Relaxed point defects in MgHfZr2N4 (P63/mmc)

Each is one defect in a periodic cell, named by the atoms that it adds and removes. Nearby atoms may have rearranged, and its site needn't be the most stable one. Unless it was free, the lattice is the bulk crystal's, which may come from another functional.

One interstitial H atom (HHf8Mg8N32Zr16), relaxed in r2SCAN with the lattice free:
65
Lattice="3.2031 5.548 0 3.2031 -5.548 0 0 0 -21.0044" pbc="T T T"
N 3.206 -3.692 -19.698
N 1.608 -0.923 -19.698
N 4.811 -0.92 -19.694
N 3.213 1.856 -19.698
Zr 3.215 -1.841 -18.476
Zr 1.608 0.93 -18.509
Zr 4.811 0.923 -18.476
Zr 3.203 3.707 -18.476
N 1.608 -2.769 -17.173
N 4.811 -2.76 -17.184
N 3.217 0 -17.184
N 6.405 0 -17.184
Hf 3.196 -3.686 -15.773
Hf 1.608 -0.935 -15.773
Hf 4.811 -0.92 -15.773
H 1.608 0.93 -15.773
Hf 3.223 1.862 -15.773
N 1.608 -2.769 -14.373
N 4.811 -2.76 -14.362
N 3.217 0 -14.362
N 6.405 0 -14.362
Zr 3.215 -1.841 -13.071
Zr 4.811 0.923 -13.071
Zr 3.203 3.707 -13.071
Zr 1.608 0.93 -13.037
N 4.811 -0.92 -11.853
N 3.206 -3.692 -11.848
N 1.608 -0.923 -11.848
N 3.213 1.856 -11.848
Mg 1.608 -2.769 -10.492
Mg 0.004 0.004 -10.484
Mg 3.212 0.004 -10.484
Mg 1.608 2.782 -10.484
N 3.21 -1.844 -9.178
N 1.608 0.93 -9.178
N 4.811 0.929 -9.178
N 3.209 3.704 -9.178
Zr 3.209 -3.694 -7.933
Zr 1.608 -0.92 -7.933
Zr 4.811 -0.92 -7.932
Zr 3.21 1.854 -7.933
N 1.608 -2.769 -6.656
N 0.006 0.005 -6.655
N 3.209 0.005 -6.655
N 1.608 2.779 -6.655
Hf 3.209 -1.844 -5.271
Hf 1.608 0.93 -5.271
Hf 4.811 0.93 -5.271
Hf 3.209 3.704 -5.271
N 1.608 -2.769 -3.886
N 0.006 0.005 -3.887
N 3.209 0.005 -3.887
N 1.608 2.779 -3.887
Zr 3.209 -3.694 -2.609
Zr 1.608 -0.92 -2.609
Zr 4.811 -0.92 -2.61
Zr 3.21 1.854 -2.609
N 3.21 -1.844 -1.364
N 1.608 0.93 -1.364
N 4.811 0.929 -1.364
N 3.209 3.704 -1.364
Mg 1.608 -2.769 -0.05
Mg 0.004 0.004 -0.058
Mg 3.212 0.004 -0.058
Mg 1.608 2.782 -0.058
